Relaxed surfaces of ThY4N5 (C2/m)

Miller indices refer to the conventional cell with roughly a = 11.6 Å, b = 3.5 Å, c = 8.6 Å, beta = 119.5°. A slab's termination, or an adsorbate's site, needn't be the most stable one. Unless it was free, the lattice is the bulk crystal's, which may come from another functional.

A (31-2) slab (25 N, 5 Th and 20 Y atoms), relaxed in r2SCAN:
50
Lattice="7.8379 0 0 -0.0098 7.8409 0 0 0 25.5794" pbc="T T F"
Th 7.07 2.328 7.747
N 0.006 0.033 7.915
N 4.726 1.562 7.907
N 1.555 3.141 7.918
Y 3.833 3.935 7.943
N 6.268 4.688 7.929
Y 0.828 5.562 7.938
N 3.12 6.279 7.944
Y 5.433 7.045 7.935
Y 2.404 0.774 7.968
N 7.066 2.348 10.159
Y 0.035 0.037 10.318
N 2.353 0.797 10.279
Y 4.678 1.567 10.316
Y 1.591 3.136 10.335
N 3.89 3.922 10.271
Th 6.272 4.7 10.323
N 0.79 5.511 10.263
Y 3.086 6.286 10.338
N 5.47 7.078 10.25
N 4.701 1.602 12.746
N 0.014 0.02 12.778
Y 2.31 0.804 12.767
Y 7.092 2.383 12.802
N 1.566 3.147 12.79
Y 3.878 3.912 12.778
N 6.269 4.692 12.833
Y 0.822 5.49 12.813
N 3.118 6.275 12.801
Th 5.48 7.068 12.79
Y 0.046 0.009 15.241
Y 1.541 3.159 15.245
N 2.342 0.784 15.316
Th 4.698 1.595 15.257
N 7.08 2.372 15.308
Y 6.292 4.728 15.264
N 0.779 5.497 15.301
Y 3.097 6.257 15.262
N 5.49 7.057 15.329
N 3.903 3.946 15.42
N 0.012 0.015 17.635
Y 2.304 0.733 17.641
N 4.702 1.607 17.65
Y 7.137 2.36 17.636
Y 0.728 5.52 17.612
Y 5.527 7.09 17.644
N 1.577 3.154 17.662
N 6.244 4.732 17.673
N 3.126 6.262 17.664
Th 3.9 3.967 17.832

A (31-2) slab with N3ThY4 beyond the crystal's formula (48 N, 10 Th and 40 Y atoms), relaxed in r2SCAN:
98
Lattice="7.8409 0 0 0.0196 15.6757 0 0 0 25.5794" pbc="T T F"
Th 2.302 0.801 7.756
Th 2.379 8.56 7.768
N 0.019 0 7.907
N 4.708 1.522 7.919
Y 7.052 2.43 7.948
N 1.563 3.12 7.913
N 3.159 6.266 7.932
N 0.036 7.848 7.924
N 4.712 9.38 7.926
Y 7.106 10.068 7.909
N 1.627 10.955 7.899
Y 3.832 11.778 7.911
Y 0.888 13.322 7.943
N 3.098 14.096 7.905
Y 5.547 14.994 7.899
Y 3.936 4.007 7.961
N 6.286 4.707 7.958
Y 0.782 5.433 7.988
Y 5.561 6.975 7.964
N 2.346 0.777 10.152
N 2.367 8.596 10.167
N 7.098 10.193 10.222
N 3.943 11.782 10.243
N 5.524 14.884 10.226
Th 4.696 1.576 10.341
N 7.077 2.366 10.256
Y 1.569 3.165 10.332
N 3.927 3.946 10.284
N 0.806 5.484 10.293
N 5.522 7.037 10.284
Th 4.727 9.408 10.328
Y 1.566 10.993 10.314
N 0.804 13.321 10.251
Y 3.17 14.081 10.325
Y 0.046 15.637 10.312
Y 6.293 4.746 10.359
Y 3.148 6.242 10.363
Y 0.051 7.793 10.35
Y 6.301 12.586 10.391
N 1.609 3.133 12.748
N 1.613 10.976 12.741
Y 2.38 0.739 12.788
N 4.691 1.565 12.831
Th 7.071 2.349 12.79
Y 3.92 3.959 12.791
N 6.283 4.713 12.815
Y 0.815 5.519 12.781
N 3.156 6.268 12.806
Y 5.495 7.013 12.824
N 0.033 7.81 12.815
Y 2.4 8.586 12.809
N 4.707 9.398 12.838
Th 7.08 10.187 12.79
Y 3.92 11.788 12.77
N 6.286 12.564 12.765
Y 0.825 13.361 12.755
N 3.164 14.105 12.773
Y 5.505 14.854 12.799
N 0.037 15.661 12.765
Y 4.731 1.533 15.247
Th 1.605 3.122 15.239
Y 0.019 7.788 15.189
Y 6.268 12.581 15.229
Y 3.172 14.131 15.216
Y 0.027 15.628 15.22
N 2.374 0.752 15.296
N 7.064 2.331 15.323
Y 6.274 4.736 15.267
Y 3.15 6.293 15.254
N 5.516 7.052 15.329
N 2.377 8.592 15.337
Y 4.754 9.381 15.265
Th 1.593 10.966 15.251
N 0.798 13.337 15.295
N 5.514 14.89 15.287
N 3.955 3.921 15.427
N 0.796 5.49 15.354
N 7.063 10.181 15.358
N 3.953 11.778 15.412
Y 2.364 0.691 17.618
Y 7.089 2.267 17.631
Y 5.432 7.052 17.637
Y 0.759 13.398 17.615
N 3.161 14.108 17.648
Y 5.538 14.941 17.591
N 0.034 15.666 17.622
N 4.737 1.578 17.667
N 1.592 3.176 17.66
N 6.282 4.698 17.672
Y 0.773 5.379 17.681
N 3.222 6.277 17.674
Y 2.488 8.595 17.668
N 4.693 9.419 17.68
Y 7.055 10.306 17.67
N 1.607 10.994 17.654
N 6.284 12.526 17.655
Th 3.998 3.897 17.823
Th 3.941 11.814 17.812

A (31-2) slab with N3ThY4 beyond the crystal's formula (23 N, 5 Th and 20 Y atoms), relaxed in r2SCAN:
48
Lattice="7.8379 0 0 -0.0098 7.8409 0 0 0 25.5794" pbc="T T F"
Th 7.078 2.341 7.774
N 7.813 0.01 7.921
N 4.707 1.604 7.909
N 1.588 3.098 7.921
Y 3.881 3.816 7.929
N 6.34 4.717 7.921
Y 0.72 5.517 7.927
Y 5.559 7.099 7.923
Y 2.359 0.871 7.963
N 7.069 2.352 10.161
N 5.467 7.082 10.232
Y 0.048 0.031 10.336
N 2.355 0.79 10.266
Y 4.675 1.553 10.327
Y 1.591 3.154 10.349
N 3.887 3.924 10.259
Th 6.247 4.709 10.337
N 0.793 5.508 10.25
Y 3.08 6.287 10.404
N 4.701 1.601 12.744
N 0.027 0.021 12.801
Y 2.32 0.812 12.769
Y 7.09 2.387 12.797
N 1.566 3.147 12.79
Y 3.879 3.908 12.782
N 6.269 4.693 12.836
Y 0.812 5.482 12.81
N 3.105 6.273 12.778
Th 5.48 7.068 12.79
Y 0.052 0.008 15.175
Th 4.723 1.585 15.243
Y 1.541 3.141 15.23
Y 3.084 6.263 15.243
N 2.339 0.787 15.329
N 7.083 2.37 15.32
Y 6.295 4.741 15.252
N 0.778 5.504 15.313
N 5.493 7.053 15.347
N 3.901 3.943 15.418
Y 0.773 5.423 17.617
Y 2.412 0.778 17.652
N 4.63 1.577 17.659
Y 7.089 2.478 17.651
N 1.544 3.197 17.658
N 6.263 4.691 17.671
N 3.157 6.285 17.658
Y 5.402 7.036 17.656
Th 3.892 3.954 17.805
